Relaxed structures: Im-3m Na(110) on P42/mnm RuIn3(101)

6 cells of Na(110) on 1 of RuIn3(101), with [1-1-1] along [010]; the film is strained by −1.4% and −3.3% in the plane and +1.9% along its normal. The learned potential PET-MAD placed the film on the substrate, for up to three pairs of terminations. DFT then relaxed up to 6 Å on each side of the interface, with the rest of the substrate held and the rest of the film rigid, and the same atoms of each slab alone.

The interface (In60Na24Ru20), relaxed in r2SCAN+rVV10:
104
Lattice="7.0078 0 0 0 10.1042 0 0 0 48" pbc="T T F"
In 3.627 2.985 6.514
In 6.034 0.995 6.747
In 4.432 6.129 6.825
Ru 2.442 4.935 8.116
Ru 1.068 0.02 8.182
In 2.286 7.779 8.33
In 1.055 2.72 8.352
In 6.978 5.747 8.518
In 3.545 0.642 8.68
In 5.998 8.731 9.102
In 4.604 3.759 9.351
Ru 5.908 1.491 9.63
Ru 4.612 6.532 9.588
In 1.095 0.244 10.798
In 2.352 5.332 10.757
In 0.009 3.194 11.309
In 3.521 8.262 11.256
In 4.592 1.061 11.838
In 5.92 6.113 11.838
Ru 1.091 4.87 13.031
Ru 2.413 9.923 13.031
In 2.416 2.571 13.406
In 1.088 7.623 13.406
In 0 0.575 13.817
In 3.504 5.627 13.817
In 5.92 3.632 14.227
In 4.592 8.684 14.227
Ru 4.595 1.332 14.603
Ru 5.917 6.384 14.603
In 2.416 0.089 15.795
In 1.088 5.141 15.795
In 3.504 3.005 16.341
In 0 8.057 16.341
In 5.92 0.869 16.887
In 4.592 5.921 16.887
Ru 2.413 4.679 18.079
Ru 1.091 9.731 18.079
In 1.088 2.379 18.455
In 2.416 7.431 18.455
In 3.504 0.383 18.865
In 0 5.435 18.865
In 4.592 3.44 19.276
In 5.92 8.492 19.276
Ru 5.917 1.14 19.651
Ru 4.595 6.192 19.651
In 2.416 4.95 20.844
In 1.088 10.002 20.844
In 0 2.814 21.389
In 3.504 7.866 21.389
In 4.592 0.678 21.935
In 5.92 5.73 21.935
Ru 1.091 4.487 23.127
Ru 2.413 9.539 23.127
In 2.416 2.187 23.503
In 1.088 7.239 23.503
In 0 0.192 23.913
In 3.504 5.244 23.913
In 5.92 3.248 24.324
In 4.592 8.3 24.324
Ru 4.595 0.948 24.699
Ru 5.917 6 24.699
In 1.076 4.771 25.879
In 2.42 9.802 25.907
In 3.493 2.607 26.426
In 0.009 7.646 26.481
In 4.578 5.538 26.939
In 5.895 0.463 26.974
Ru 2.412 4.308 28.108
Ru 1.073 9.375 28.175
In 1.083 2.031 28.516
In 2.463 7.109 28.574
In 0.011 5.064 29.013
In 3.486 0.026 29.09
In 4.623 3.106 29.299
In 5.823 8.177 29.38
Ru 4.604 5.817 29.625
Ru 5.925 0.818 29.687
In 2.409 4.702 30.784
In 1.103 9.731 30.903
In 6.974 2.492 31.5
Na 3.406 7.66 31.733
Na 0.12 6.819 31.849
Na 3.301 1.769 31.954
Na 4.981 4.72 32.543
Na 5.518 9.854 32.539
Na 1.472 4.303 33.643
Na 1.509 9.559 34.281
Na 6.05 2.626 35.326
Na 3.68 6.088 35.624
Na 0.131 6.483 35.725
Na 4.841 9.377 35.823
Na 2.643 2.401 35.898
Na 0.229 1.016 38.541
Na 3.733 1.016 38.541
Na 1.397 4.384 38.541
Na 4.901 4.384 38.541
Na 2.565 7.752 38.541
Na 6.069 7.752 38.541
Na 2.565 2.7 41.491
Na 6.069 2.7 41.491
Na 0.229 6.068 41.491
Na 3.733 6.068 41.491
Na 1.397 9.436 41.491
Na 4.901 9.436 41.491

The strained slab of Im-3m Na(110) alone (Na24), relaxed in r2SCAN+rVV10:
24
Lattice="7.0078 0 0 0 10.1042 0 0 0 22.4" pbc="T T F"
Na 0.242 1.032 6.764
Na 3.746 1.032 6.764
Na 1.41 4.4 6.764
Na 4.914 4.4 6.764
Na 2.578 7.768 6.764
Na 6.082 7.768 6.764
Na 2.579 2.716 9.71
Na 6.083 2.716 9.71
Na 0.243 6.085 9.71
Na 3.747 6.085 9.71
Na 1.411 9.453 9.71
Na 4.915 9.453 9.71
Na 0.245 1.034 12.687
Na 3.749 1.034 12.687
Na 1.413 4.402 12.687
Na 4.917 4.402 12.687
Na 2.581 7.77 12.687
Na 6.085 7.77 12.687
Na 2.581 2.718 15.636
Na 6.085 2.718 15.636
Na 0.245 6.086 15.636
Na 3.748 6.086 15.636
Na 1.413 9.454 15.636
Na 4.917 9.454 15.636

The interface (In60Na24Ru20), relaxed in r2SCAN+rVV10:
104
Lattice="7.0078 0 0 0 10.1042 0 0 0 50.4" pbc="T T F"
In 0.521 5.521 7.6
In 3.33 3.024 7.771
In 4.677 5.917 8.376
Ru 2.346 5.065 9.459
Ru 1.107 0.075 9.738
In 0.914 2.752 9.752
In 2.379 7.863 9.774
In 3.615 0.75 9.955
In 0.014 5.859 10.503
In 5.93 8.829 10.534
In 4.563 3.729 10.718
Ru 5.925 1.487 11.087
Ru 4.558 6.549 11.075
In 1.149 0.253 12.28
In 2.434 5.311 12.267
In 3.513 8.288 12.739
In 7.007 3.179 12.793
In 4.592 1.061 13.328
In 5.92 6.113 13.328
Ru 1.091 4.87 14.521
Ru 2.413 9.923 14.521
In 2.416 2.571 14.896
In 1.088 7.623 14.896
In 0 0.575 15.307
In 3.504 5.627 15.307
In 5.92 3.632 15.717
In 4.592 8.684 15.717
Ru 4.595 1.332 16.093
Ru 5.917 6.384 16.093
In 2.416 0.089 17.285
In 1.088 5.141 17.285
In 3.504 3.005 17.831
In 0 8.057 17.831
In 5.92 0.869 18.377
In 4.592 5.921 18.377
Ru 2.413 4.679 19.569
Ru 1.091 9.731 19.569
In 1.088 2.379 19.945
In 2.416 7.431 19.945
In 3.504 0.383 20.355
In 0 5.435 20.355
In 4.592 3.44 20.766
In 5.92 8.492 20.766
Ru 5.917 1.14 21.141
Ru 4.595 6.192 21.141
In 2.416 4.95 22.334
In 1.088 10.002 22.334
In 0 2.814 22.879
In 3.504 7.866 22.879
In 4.592 0.678 23.425
In 5.92 5.73 23.425
Ru 1.091 4.487 24.618
Ru 2.413 9.539 24.618
In 2.416 2.187 24.993
In 1.088 7.239 24.993
In 0 0.192 25.404
In 3.504 5.244 25.404
In 5.92 3.248 25.814
In 4.592 8.3 25.814
Ru 4.595 0.948 26.19
Ru 5.917 6 26.19
In 1.097 4.751 27.359
In 2.438 9.804 27.405
In 3.506 2.61 27.939
In 0.067 7.633 27.951
In 5.928 0.506 28.416
In 4.553 5.608 28.463
Ru 2.436 4.317 29.6
Ru 1.036 9.409 29.642
In 1.129 2.01 30.177
In 2.438 7.117 30.211
In 7.006 4.98 30.355
In 3.443 10.078 30.547
In 5.853 8.158 30.75
In 4.624 3.097 30.853
Ru 5.888 0.75 31.116
Ru 4.649 5.823 31.238
In 2.337 4.653 32.272
Na 1.133 9.299 32.593
In 6.572 6.247 33.111
In 6.678 2.173 33.181
Na 3.087 1.647 33.401
Na 3.143 7.137 33.77
Na 5.291 9.403 33.771
Na 4.63 4.293 34.332
Na 1.129 4.264 35.009
Na 1.081 9.418 36.304
Na 6.515 6.423 36.697
Na 6.005 2.348 36.763
Na 2.577 2.359 37.149
Na 4.438 9.269 37.112
Na 3.152 5.927 37.238
Na 3.446 0.898 39.884
Na 6.95 0.898 39.884
Na 1.11 4.266 39.884
Na 4.614 4.266 39.884
Na 2.278 7.634 39.884
Na 5.782 7.634 39.884
Na 2.278 2.582 42.834
Na 5.782 2.582 42.834
Na 3.446 5.95 42.834
Na 6.95 5.95 42.834
Na 1.11 9.318 42.834
Na 4.614 9.318 42.834

The interface (In60Na24Ru20), relaxed in r2SCAN+rVV10:
104
Lattice="7.0078 0 0 0 10.1042 0 0 0 50.4" pbc="T T F"
In 3.357 6.282 7.499
In 4.979 9.198 7.701
In 5.728 3.962 7.876
Ru 4.493 1.638 8.219
Ru 5.852 6.692 8.191
In 1.038 5.576 9.235
In 2.539 0.407 9.339
In 3.231 3.423 9.611
In 0.18 8.453 9.647
In 5.95 1.221 10.262
In 4.596 6.292 10.388
Ru 2.381 5.044 11.535
Ru 1.103 10.091 11.511
In 1.066 2.76 11.882
In 2.394 7.805 11.899
In 3.517 0.776 12.311
In 6.991 5.804 12.308
In 4.562 3.777 12.653
In 5.931 8.844 12.673
Ru 5.917 1.524 13.075
Ru 4.595 6.576 13.075
In 1.088 0.281 14.268
In 2.416 5.333 14.268
In 0 3.197 14.813
In 3.504 8.249 14.813
In 4.592 1.061 15.359
In 5.92 6.113 15.359
Ru 1.091 4.87 16.551
Ru 2.413 9.923 16.551
In 2.416 2.571 16.927
In 1.088 7.623 16.927
In 0 0.575 17.337
In 3.504 5.627 17.337
In 5.92 3.632 17.748
In 4.592 8.684 17.748
Ru 4.595 1.332 18.123
Ru 5.917 6.384 18.123
In 2.416 0.089 19.316
In 1.088 5.141 19.316
In 3.504 3.005 19.862
In 0 8.057 19.862
In 5.92 0.869 20.407
In 4.592 5.921 20.407
Ru 2.413 4.679 21.6
Ru 1.091 9.731 21.6
In 1.088 2.379 21.976
In 2.416 7.431 21.976
In 3.504 0.383 22.386
In 0 5.435 22.386
In 4.592 3.44 22.796
In 5.92 8.492 22.796
Ru 5.917 1.14 23.172
Ru 4.595 6.192 23.172
In 2.416 4.95 24.364
In 1.088 10.002 24.364
In 0 2.814 24.91
In 3.504 7.866 24.91
In 4.592 0.678 25.456
In 5.92 5.73 25.456
Ru 1.091 4.487 26.648
Ru 2.413 9.539 26.648
In 2.414 2.188 27.034
In 1.063 7.26 27.089
In 0.009 0.171 27.395
In 3.49 5.26 27.402
In 5.908 3.251 27.785
In 4.585 8.299 27.819
Ru 4.61 0.949 28.207
Ru 5.894 6.003 28.205
In 1.067 4.745 29.359
In 2.441 9.82 29.431
In 3.668 2.64 29.961
In 6.736 7.614 30.131
In 6.002 0.495 30.404
In 4.615 5.452 30.508
Ru 2.445 4.349 31.546
Ru 0.979 9.411 31.57
In 2.276 7.09 31.675
In 1.48 1.894 31.878
In 0.02 5.041 32.356
Na 4.792 2.956 33.044
Na 3.637 9.68 33.028
Na 4.344 6.151 33.827
Na 6.98 0.497 34.228
Na 0.593 7.5 34.184
Na 1.832 3.709 34.512
Na 6.364 5.2 36.737
Na 4.196 1.976 36.779
Na 5.461 8.627 36.992
Na 2.042 8.897 36.966
Na 2.888 5.521 37.205
Na 0.658 1.994 37.318
Na 3.037 0.32 39.954
Na 6.541 0.32 39.954
Na 1.869 3.688 39.954
Na 5.373 3.688 39.954
Na 0.701 7.056 39.954
Na 4.205 7.056 39.954
Na 0.701 2.004 42.904
Na 4.205 2.004 42.904
Na 3.037 5.372 42.904
Na 6.541 5.372 42.904
Na 1.869 8.741 42.904
Na 5.373 8.741 42.904
